Relaxed surfaces of Li2PaI6 (P-31c)

Miller indices refer to the conventional cell with roughly a = 7.3 Å, c = 13.7 Å. A slab's termination, or an adsorbate's site, needn't be the most stable one. Unless it was free, the lattice is the bulk crystal's, which may come from another functional.

A (10-10) slab with CO added as an adsorbate (1 C, 24 I, 8 Li, 1 O and 4 Pa atoms), relaxed in r2SCAN+rVV10 with the first 21 atoms held:
38
Lattice="7.4086 0 0 0 13.732 0 0 0 28.3894" pbc="T T F"
I 6.204 8.526 6.464
I 1.138 12.118 6.451
I 5.071 4.733 8.416
Pa 7.363 10.431 8.501
I 2.173 1.76 8.626
Li 4.902 7.475 8.561
I 2.386 8.577 8.723
I 4.841 12.017 8.692
Li 7.367 3.295 9.254
I 1.231 5.255 10.726
Li 3.629 10.389 10.714
Pa 3.587 3.327 10.753
I 6.088 8.589 10.765
I 1.196 12.023 10.827
I 6.004 1.505 10.851
I 4.858 5.12 12.837
I 2.367 8.566 12.928
Li 7.371 13.602 12.932
I 2.367 1.7 12.963
Li 7.371 6.735 12.959
I 4.858 11.986 13.053
I 6.032 8.407 15.034
I 6.098 1.738 15.116
Li 3.635 3.522 15.149
I 1.205 5.163 15.065
Pa 3.579 10.205 15.134
I 1.146 12.009 15.251
Li 7.343 9.92 16.976
I 2.376 1.696 17.144
I 4.854 5.147 17.192
Li 4.899 0.671 17.324
I 2.363 8.511 17.277
Pa 7.377 3.565 17.38
I 4.984 11.697 17.446
C 6.42 8.746 18.659
I 6.211 1.679 19.432
I 1.154 5.247 19.444
O 5.889 8.151 19.449

A (10-10) slab with CO added as an adsorbate (1 C, 24 I, 8 Li, 1 O and 4 Pa atoms), relaxed in r2SCAN+rVV10 with the first 21 atoms held:
38
Lattice="7.4086 0 0 0 13.732 0 0 0 28.3894" pbc="T T F"
I 6.204 8.526 6.464
I 1.138 12.118 6.451
I 5.071 4.733 8.416
Pa 7.363 10.431 8.501
I 2.173 1.76 8.626
Li 4.902 7.475 8.561
I 2.386 8.577 8.723
I 4.841 12.017 8.692
Li 7.367 3.295 9.254
I 1.231 5.255 10.726
Li 3.629 10.389 10.714
Pa 3.587 3.327 10.753
I 6.088 8.589 10.765
I 1.196 12.023 10.827
I 6.004 1.505 10.851
I 4.858 5.12 12.837
I 2.367 8.566 12.928
Li 7.371 13.602 12.932
I 2.367 1.7 12.963
Li 7.371 6.735 12.959
I 4.858 11.986 13.053
Li 3.635 3.436 15.109
I 5.987 8.315 15.107
Pa 3.605 10.192 15.133
I 1.188 12.034 15.086
I 6.116 1.762 15.212
I 1.167 5.147 15.152
Li 7.362 10.136 16.656
I 2.26 1.538 16.967
I 4.693 4.966 17.2
I 2.215 8.673 17.297
Li 4.845 0.69 17.363
I 5.083 11.657 17.44
Pa 7.402 3.633 17.564
I 0.379 5.941 19.388
I 6.123 1.703 19.525
C 1.672 3.259 19.458
O 2.382 3.072 20.322

A (10-10) slab with CO added as an adsorbate (1 C, 24 I, 8 Li, 1 O and 4 Pa atoms), relaxed in r2SCAN+rVV10 with the first 21 atoms held:
38
Lattice="7.4086 0 0 0 13.732 0 0 0 28.3894" pbc="T T F"
I 6.204 8.526 6.464
I 1.138 12.118 6.451
I 5.071 4.733 8.416
Pa 7.363 10.431 8.501
I 2.173 1.76 8.626
Li 4.902 7.475 8.561
I 2.386 8.577 8.723
I 4.841 12.017 8.692
Li 7.367 3.295 9.254
I 1.231 5.255 10.726
Li 3.629 10.389 10.714
Pa 3.587 3.327 10.753
I 6.088 8.589 10.765
I 1.196 12.023 10.827
I 6.004 1.505 10.851
I 4.858 5.12 12.837
I 2.367 8.566 12.928
Li 7.371 13.602 12.932
I 2.367 1.7 12.963
Li 7.371 6.735 12.959
I 4.858 11.986 13.053
I 6.035 8.436 14.966
Li 3.593 3.516 15.124
I 1.164 5.123 15.135
Pa 3.576 10.196 15.132
I 6.122 1.762 15.177
I 1.251 12.166 15.204
Li 7.368 10.189 16.619
I 4.918 5.29 16.99
I 2.49 1.82 17.174
I 2.146 8.616 17.242
Li 4.915 0.531 17.287
Pa 7.337 3.563 17.547
I 5.047 11.527 17.503
I 6.596 1.135 19.319
I 1.474 5.213 19.42
C 5.911 4.109 19.608
O 5.307 4.381 20.526

A (10-10) slab (24 I, 8 Li and 4 Pa atoms), relaxed in r2SCAN+rVV10 with the first 21 atoms held:
36
Lattice="7.4086 0 0 0 13.732 0 0 0 28.3894" pbc="T T F"
I 6.204 8.526 6.464
I 1.138 12.118 6.451
I 5.071 4.733 8.416
Pa 7.363 10.431 8.501
I 2.173 1.76 8.626
Li 4.902 7.475 8.561
I 2.386 8.577 8.723
I 4.841 12.017 8.692
Li 7.367 3.295 9.254
I 1.231 5.255 10.726
Li 3.629 10.389 10.714
Pa 3.587 3.327 10.753
I 6.088 8.589 10.765
I 1.196 12.023 10.827
I 6.004 1.505 10.851
I 4.858 5.12 12.837
I 2.367 8.566 12.928
Li 7.371 13.602 12.932
I 2.367 1.7 12.963
Li 7.371 6.735 12.959
I 4.858 11.986 13.053
I 6.007 8.373 15.038
I 6.086 1.723 15.128
I 1.196 5.154 15.065
Pa 3.588 10.193 15.137
Li 3.632 3.523 15.185
I 1.232 12.121 15.168
Li 7.369 10.159 16.638
I 2.386 1.711 17.175
I 4.844 5.154 17.205
Li 4.902 0.604 17.332
I 2.176 8.623 17.264
Pa 7.363 3.564 17.393
I 5.07 11.595 17.478
I 6.199 1.66 19.429
I 1.137 5.253 19.442
